Relaxed structures from a DFT study of the C54 TiSi2(001) / 4 atomic planes of rock-salt TiN(001) / C54 TiSi2(001) junction

They can include metastable forms and reference structures, such as a clean host or a free molecule. Learned potentials proposed many of the starting structures, and made any amorphous part.

One of the parted halves (50 Si and 25 Ti atoms), relaxed in r2SCAN with the first 30 atoms held:
75
Lattice="8.3067 0 0 -4.1534 12.1968 0 0 0 42" pbc="T T F"
Ti 0.02 1.419 32.892
Si 2.819 1.419 32.892
Si 5.527 1.419 32.892
Si 1.374 3.858 32.892
Ti 4.173 3.858 32.892
Si 6.972 3.858 32.892
Ti 0.02 6.298 32.892
Si 2.819 6.298 32.892
Si 5.527 6.298 32.892
Si -1.335 8.737 32.892
Si 1.374 8.737 32.892
Ti 4.173 8.737 32.892
Si -2.78 11.177 32.892
Ti 0.02 11.177 32.892
Si 2.819 11.177 32.892
Si 0.742 0.199 35.012
Si 3.45 0.199 35.012
Ti 6.25 0.199 35.012
Si -0.703 2.639 35.012
Ti 2.096 2.639 35.012
Si 4.895 2.639 35.012
Si 0.742 5.078 35.012
Si 3.45 5.078 35.012
Ti 6.25 5.078 35.012
Si -0.703 7.518 35.012
Ti 2.096 7.518 35.012
Si 4.895 7.518 35.012
Ti -2.057 9.957 35.012
Si 0.742 9.957 35.012
Si 3.45 9.957 35.012
Si 3.358 0.035 26.529
Si 0.83 0.361 26.525
Si -0.792 2.473 26.528
Si 4.985 2.803 26.527
Si 3.36 4.914 26.526
Si 0.831 5.245 26.528
Si -0.796 7.357 26.527
Si 4.983 7.681 26.528
Si 3.36 9.796 26.527
Si 0.832 10.118 26.527
Ti 6.247 0.2 26.584
Ti 2.094 2.639 26.587
Ti 6.249 5.079 26.586
Ti 2.097 7.518 26.585
Ti -2.059 9.957 26.583
Ti 4.172 1.419 28.565
Ti 0.019 3.858 28.565
Ti 4.173 6.298 28.565
Ti 0.02 8.737 28.566
Ti 4.172 11.176 28.566
Si 1.39 1.421 28.671
Si 6.953 1.414 28.671
Si 2.801 3.855 28.671
Si 5.544 3.862 28.671
Si -1.352 6.295 28.671
Si 1.392 6.302 28.671
Si -2.762 8.741 28.671
Si 2.801 8.734 28.671
Si -1.353 11.172 28.671
Si 1.39 11.18 28.671
Ti 2.095 0.199 30.773
Si 4.9 0.213 30.756
Si 7.599 0.186 30.756
Si 3.444 2.625 30.756
Ti 6.249 2.639 30.773
Si 0.748 2.652 30.756
Si -0.708 5.064 30.756
Ti 2.096 5.078 30.774
Si 4.9 5.092 30.756
Ti -2.057 7.517 30.773
Si 0.747 7.531 30.756
Si 3.445 7.504 30.756
Si -0.708 9.943 30.756
Ti 2.096 9.957 30.773
Si 4.9 9.97 30.756
